Relaxed surfaces of GeAlNO2 (Cc)

Miller indices refer to the conventional cell with roughly a = 8.5 Å, b = 4.9 Å, c = 5.2 Å, beta = 122.7°. A slab's termination, or an adsorbate's site, needn't be the most stable one. Unless it was free, the lattice is the bulk crystal's, which may come from another functional.

A (001) slab (6 Al, 6 Ge, 6 N and 12 O atoms), relaxed in r2SCAN with the first 10 atoms held:
30
Lattice="4.871 0 0 -2.3359 4.2744 0 0 0 26.6219" pbc="T T F"
Al 0.515 1.131 11.414
N 3.652 1.418 12.257
O 1.376 2.599 12.342
O -1.118 4.014 12.478
Ge 0.626 4.151 12.981
Al 2.877 2.635 13.641
N 1.794 4.019 14.484
O 2.002 1.175 14.569
O -0.435 2.686 14.705
Ge 0.281 1.089 15.208
Al 3.105 2.621 7.645
N 1.367 2.724 7.765
O -0.874 4.07 7.834
O 3.9 1.111 7.986
Ge 0.753 1.285 8.599
Al 0.691 4 9.033
N 1.961 1.046 10.053
O -0.212 2.493 10.068
O 2.246 3.999 10.215
Ge 2.944 2.405 10.807
Al 0.345 4.138 15.862
N 0.949 0.127 16.724
O 3.515 1.359 16.849
O 1.08 2.797 16.903
Ge 2.757 2.902 17.691
Al 0.218 1.439 18.014
O 4.291 0.006 18.992
O 1.8 1.528 18.998
N -0.702 2.791 18.953
Ge 0.226 4.251 18.983

A (11-2) slab (20 Al, 20 Ge, 20 N and 40 O atoms), relaxed in r2SCAN with the first 36 atoms held:
100
Lattice="8.841 0 0 2.6174 9.3839 0 0 0 25.0984" pbc="T T F"
Ge 4.654 2.921 10.816
Ge 5.963 7.613 10.816
N 2.911 2.346 10.903
Al 1.641 3.825 10.908
N 4.22 7.038 10.903
Al 2.95 8.517 10.908
O 7.073 3.053 11.431
O 8.381 7.745 11.431
O 1.329 0.473 11.788
Ge 7.908 4.631 11.788
O 2.638 5.165 11.788
Ge 9.216 9.323 11.788
Al 3.301 0.743 12.032
Al 4.609 5.435 12.032
O 5.205 1.107 12.055
O 6.513 5.799 12.055
O 9.516 3.186 12.463
O 10.825 7.878 12.463
N 4.804 3.581 12.601
N 6.113 8.273 12.601
N 7.562 0.883 13.139
Ge 0.464 1.458 13.052
Al 6.292 2.362 13.144
N 8.87 5.575 13.139
Ge 1.772 6.15 13.052
Al 7.6 7.054 13.144
O 2.883 1.59 13.667
O 4.191 6.282 13.667
Ge 3.717 3.168 14.024
O 7.288 3.702 14.024
Ge 5.026 7.86 14.024
O 8.597 8.394 14.024
Al 9.26 3.972 14.268
O 2.323 4.335 14.291
Al 10.569 8.664 14.268
O 3.632 9.027 14.291
Ge 7.741 2.789 6.698
O 6.637 6.147 6.724
O 4.188 4.21 7.099
O 9.718 3.729 7.289
O 2.484 8.406 7.269
O 5.865 8.634 7.648
Al 2.669 3.577 7.688
Al 5.628 5.041 7.697
Ge 7.3 7.411 7.713
Al 4.138 8.227 7.847
O 7.767 1.461 7.999
N 8.338 8.894 8.023
O 8.927 6.355 8.141
N 2.963 1.82 8.17
N 4.37 6.408 8.223
N 7.11 3.858 8.272
Ge 10.122 9.101 8.344
Ge 8.75 4.618 8.533
Al 4.354 0.634 8.663
O 2.357 4.494 9.235
O 3.801 9.207 9.34
O 5.473 1.962 9.536
O 6.996 6.849 9.544
Ge 1.869 1.452 9.573
Ge 3.343 5.94 9.634
Al 7.391 2.207 9.673
O 9.336 2.562 9.852
Al 8.96 6.837 9.943
O 10.772 7.179 9.87
N 7.615 0.29 10.285
O 4.745 4.64 10.274
O 6.239 9.336 10.27
N 8.983 5.017 10.39
O 5.283 1.778 14.603
O 6.593 6.388 14.632
N 0.617 2.13 14.859
N 1.962 6.849 14.912
Ge 5.032 0.126 15.198
Al 2.123 0.911 15.318
Ge 6.35 4.654 15.275
N 4.644 4.074 15.436
Al 3.431 5.55 15.393
N 5.978 8.744 15.413
O 7.732 0.121 15.943
O 8.913 4.835 15.865
O 3.024 2.222 16.132
Ge 8.591 1.733 16.425
Ge 9.851 6.293 16.403
O 4.396 6.926 16.391
Al 6.51 7.048 16.352
O 7.032 2.692 16.746
O 8.309 7.37 16.651
Al 4.854 2.455 16.794
O 2.399 5.066 16.905
O 1.201 0.343 16.954
N 5.267 0.611 16.989
N 6.621 5.304 17.026
Ge 3.213 8.09 16.982
Al 9.206 8.815 17.226
Al 7.98 4.116 17.289
Ge 2.347 3.307 17.457
N 9.397 2.93 17.735
N 10.543 7.573 17.755
O 3.912 3.128 18.224

A (10-1) slab (20 Al, 20 Ge, 20 N and 40 O atoms), relaxed in r2SCAN with the first 36 atoms held:
100
Lattice="7.3521 0 0 0 9.9393 0 0 0 26.611" pbc="T T F"
O 6.659 0.453 11.127
O 2.983 2.032 11.127
O 6.659 5.422 11.127
O 2.983 7.002 11.127
O 5.689 2.882 12.036
O 2.013 4.573 12.036
O 5.689 7.851 12.036
O 2.013 9.543 12.036
N 4.572 0.598 12.61
N 0.896 1.887 12.61
N 4.572 5.568 12.61
N 0.896 6.856 12.61
Al 2.758 1.236 12.932
Al 6.434 1.249 12.932
Al 2.758 6.205 12.932
Al 6.434 6.219 12.932
Ge 1.18 3.565 13.303
Ge 4.856 3.89 13.303
Ge 1.18 8.534 13.303
Ge 4.856 8.859 13.303
O 3.326 2.938 13.665
O 7.002 4.517 13.665
O 3.326 7.907 13.665
O 7.002 9.487 13.665
O 2.356 0.397 14.575
O 6.032 2.088 14.575
O 2.356 5.366 14.575
O 6.032 7.058 14.575
N 1.238 3.083 15.148
N 4.914 4.372 15.148
N 1.238 8.053 15.148
N 4.914 9.341 15.148
Al 3.101 3.734 15.47
Al 6.777 3.721 15.47
Al 3.101 8.704 15.47
Al 6.777 8.69 15.47
O 5.087 2.945 7.031
O 1.412 4.51 7.031
N 3.853 0.602 7.378
N 0.177 6.852 7.377
N 0.295 1.727 7.469
N 3.971 5.727 7.468
Al 5.721 1.444 7.732
Al 2.046 6.011 7.733
Al 2.127 1.322 7.92
Al 5.802 6.132 7.92
Ge 0.446 3.458 8.008
Ge 4.122 3.997 8.008
Ge 0.387 8.301 8.317
Ge 4.065 9.093 8.317
O 2.509 8.038 8.438
O 6.182 9.355 8.436
O 2.735 2.9 8.565
O 6.412 4.555 8.564
O 1.674 0.377 9.503
O 5.411 2.034 9.524
O 1.734 5.421 9.524
O 5.35 7.077 9.502
N 0.576 3.106 10.019
N 4.253 4.349 10.018
N 0.519 8.045 10.147
N 4.195 9.349 10.148
Al 2.424 3.742 10.292
Al 6.101 3.716 10.29
Al 2.366 8.715 10.408
Al 6.041 8.676 10.41
Ge 0.799 1.45 10.712
Ge 4.476 6.004 10.716
Ge 4.517 1.122 10.763
Ge 0.842 6.333 10.766
Ge 5.26 1.077 15.844
Ge 1.584 1.409 15.844
Ge 5.152 6.088 15.858
Ge 1.476 6.334 15.858
O 3.597 7.031 16.25
O 0.059 0.432 16.286
O 3.734 2.052 16.286
O 7.272 5.394 16.251
O 2.53 4.616 16.991
O 6.207 7.808 16.99
O 6.395 2.717 17.057
O 2.719 9.707 17.057
N 5.094 5.542 17.752
N 1.419 6.882 17.752
N 5.327 0.438 18.009
Al 7.291 0.972 18.038
Al 3.615 1.513 18.038
N 1.651 2.047 18.01
Ge 5.599 3.861 18.218
Al 3.235 6.05 18.151
Al 6.912 6.374 18.15
Ge 1.923 8.563 18.218
Ge 1.646 3.877 18.443
Ge 5.322 8.547 18.442
O 7.265 4.498 18.834
O 3.59 7.927 18.834
O 4.409 2.84 18.949
O 0.733 9.584 18.95
O 2.574 4.941 19.452
O 6.25 7.483 19.451
